Relaxed surfaces of SnO (P213)

Miller indices refer to the conventional cell with roughly a = 5.2 Å. A slab's termination, or an adsorbate's site, needn't be the most stable one. Unless it was free, the lattice is the bulk crystal's, which may come from another functional.

A (211) slab (20 O and 20 Sn atoms), relaxed in r2SCAN with the first 14 atoms held:
40
Lattice="7.4409 0 0 0 9.1131 0 0 0 25.0716" pbc="T T F"
O 0.885 4.918 10.873
Sn 5.581 2.952 11.436
O 5.581 6.51 11.436
O 0 1.88 11.488
Sn 1.79 3.066 11.476
O 0.975 7.956 11.947
Sn 0 6.104 12.429
Sn 3.791 6.104 12.55
O 4.606 1.88 13.021
Sn 5.51 0.029 13.624
O 1.86 3.472 13.584
O 3.72 7.956 13.636
Sn 1.86 9.027 13.584
O 4.695 4.918 14.095
Sn 0.088 3.333 6.981
O 1.52 4.238 8.015
Sn 3.992 3.3 8.116
O 5.992 3.928 8.116
Sn 5.734 0.461 8.222
O 4.437 8.135 8.882
Sn 1.78 5.882 9.184
O 3.796 5.072 9.266
Sn 5.571 6.225 9.277
O 1.91 0.651 9.561
O 4.775 1.735 9.741
Sn 0.226 0.059 10.415
Sn 3.572 0.044 10.513
Sn 3.675 3.047 14.498
Sn 0.007 3.205 14.585
O 1.031 7.527 14.674
O 5.523 0.603 15.721
O 0.07 5.015 15.814
Sn 5.438 5.607 16.014
Sn 1.591 6.401 16.183
O 0.599 2.206 16.351
Sn 7.258 0.292 16.89
O 5.407 3.718 16.964
Sn 4.383 1.784 17.214
Sn 7.243 3.34 18.011
O 6.233 1.489 18.245

A (211) slab (20 O and 20 Sn atoms), relaxed in r2SCAN with the first 12 atoms held:
40
Lattice="7.4409 0 0 0 9.1131 0 0 0 24.8984" pbc="T T F"
O 4.695 1.88 10.833
Sn 3.72 0.029 11.314
Sn 0.07 0.029 11.436
O 0.885 4.918 11.907
O 0 1.88 12.521
Sn 5.581 2.952 12.469
Sn 1.79 3.066 12.51
O 5.581 6.51 12.469
O 0.975 7.956 12.981
Sn 0 6.104 13.462
Sn 3.791 6.104 13.584
O 4.606 1.88 14.055
Sn 6.777 5.513 7.554
Sn 5.657 8.976 7.938
O 7.24 7.603 8.114
Sn 1.54 8.894 8.228
O 7.366 1.14 8.256
O 5.795 3.652 8.597
O 0.925 4.739 8.639
Sn 3.902 3.098 9.213
Sn 0.061 2.876 9.463
O 4.672 8.093 9.741
O 3.677 5.02 10.195
Sn 1.766 5.947 10.197
O 1.872 0.302 10.308
Sn 5.465 6.228 10.36
Sn 5.531 0.018 14.581
O 1.975 3.518 14.599
Sn 1.937 9.038 14.603
O 3.722 7.882 14.76
O 4.655 5.013 15.178
Sn 3.797 3.025 15.696
Sn 0.165 3.168 15.686
O 1.081 7.892 16.192
Sn 6.053 6.206 16.286
O 5.812 0.579 16.479
O 0.374 5.079 16.788
O 1.009 1.874 16.948
Sn 2.014 6.294 17.069
Sn 7.422 0.285 17.683

A (311) slab (28 O and 28 Sn atoms), relaxed in r2SCAN with the first 20 atoms held:
56
Lattice="7.4409 0 0 3.7204 12.3393 0 0 0 25.3848" pbc="T T F"
O 5.581 11.832 10.872
O 4.695 0.828 11.627
O 4.606 6.997 11.627
O 3.72 3.899 11.704
Sn 1.86 4.963 11.839
Sn 7.441 11.26 11.78
Sn 5.51 5.069 11.899
Sn 3.791 11.239 11.899
O 9.301 8.467 12.459
O 8.326 3.632 13.214
O 4.695 9.802 13.214
O 7.441 0.534 13.29
Sn 5.581 1.598 13.426
Sn 3.72 7.895 13.366
Sn 1.79 1.704 13.486
Sn 7.511 7.873 13.486
O 5.581 5.102 14.045
O 4.606 0.267 14.8
O 8.416 6.437 14.8
O 7.441 9.508 14.876
Sn 4.759 4.85 7.921
Sn 3.343 7.773 7.878
O 2.743 5.745 8.334
Sn 9.463 11.69 8.479
Sn 8.136 5.498 8.594
O 3.708 10.559 8.628
O 5.085 6.918 8.662
Sn 5.233 11.969 8.751
O 7.234 0.882 9.077
O 5.264 3.344 9.386
O 7.789 7.225 9.93
O 8.484 4.058 10.069
O 8.428 10.427 10.061
Sn 5.831 8.117 10.213
Sn 3.634 2.277 10.342
Sn 7.016 2.475 10.403
Sn 9.358 8.598 10.359
Sn 7.437 4.536 14.891
Sn 3.76 4.47 15.037
Sn 5.637 10.659 14.964
Sn 9.263 10.666 14.994
O 1.948 1.822 15.622
Sn 5.434 7.41 16.229
O 4.673 9.29 16.31
O 3.76 6.192 16.364
Sn 7.498 1.1 16.5
O 4.621 3.185 16.474
Sn 3.778 1.098 16.587
Sn 9.25 6.935 16.787
O 9.47 10.93 16.962
O 8.809 5.047 17.461
O 4.713 12.022 17.538
Sn 6.156 4.15 17.634
O 7.541 2.629 18.044
Sn 3.658 10.344 18.048
Sn 1.977 3.424 18.447

A (320) slab (28 O and 28 Sn atoms), relaxed in r2SCAN:
56
Lattice="5.2615 0 0 0 18.9705 0 0 0 25.0869" pbc="T T F"
Sn 2.592 1.201 7.449
O 0.54 1.236 8.147
Sn 0.4 17.965 8.193
O 2.42 18.29 8.249
Sn 2.545 4.667 8.399
Sn 2.495 8.613 8.526
O 4.593 4.712 8.705
O 1.85 6.556 9.044
O 0.633 9.221 9.014
O 3.271 1.939 9.373
Sn 5.221 2.679 9.515
Sn 2.611 12.139 9.847
Sn 5.173 6.426 9.904
Sn 2.599 15.964 9.914
O 4.664 12.18 10.219
O 0.68 16.96 10.172
O 3.319 9.332 10.502
O 1.871 13.977 10.596
Sn 0.028 10.114 10.702
Sn 2.623 0.677 10.97
Sn 2.426 4.324 11.547
O 4.703 0.525 11.564
Sn 0.005 13.753 11.555
O 0.54 5.255 11.7
O 3.282 16.638 11.841
Sn 5.211 17.501 12.034
Sn 2.64 8.123 12.094
O 1.975 2.396 12.205
O 4.606 7.819 12.882
Sn 0.009 2.092 12.993
Sn 2.58 11.685 13.053
O 0.651 12.547 13.246
O 3.17 4.96 13.387
Sn 5.057 5.891 13.54
O 2.072 9.69 13.523
Sn 2.636 15.432 13.531
Sn 5.254 9.538 14.117
Sn 2.659 0.1 14.385
O 4.501 15.208 14.491
O 0.688 0.883 14.584
O 3.311 12.226 14.915
O 2.033 17.005 14.868
Sn 2.542 3.789 15.183
Sn 5.229 13.221 15.172
Sn 5.242 17.046 15.24
Sn 2.59 7.536 15.572
O 0.64 8.276 15.714
O 4.481 3.659 16.042
O 3.264 0.994 16.073
O 1.962 5.503 16.382
Sn 5.125 1.602 16.561
Sn 5.176 5.548 16.688
O 5.05 10.896 16.838
O 3.171 8.979 16.939
Sn 3.031 11.221 16.894
Sn 5.223 9.014 17.638
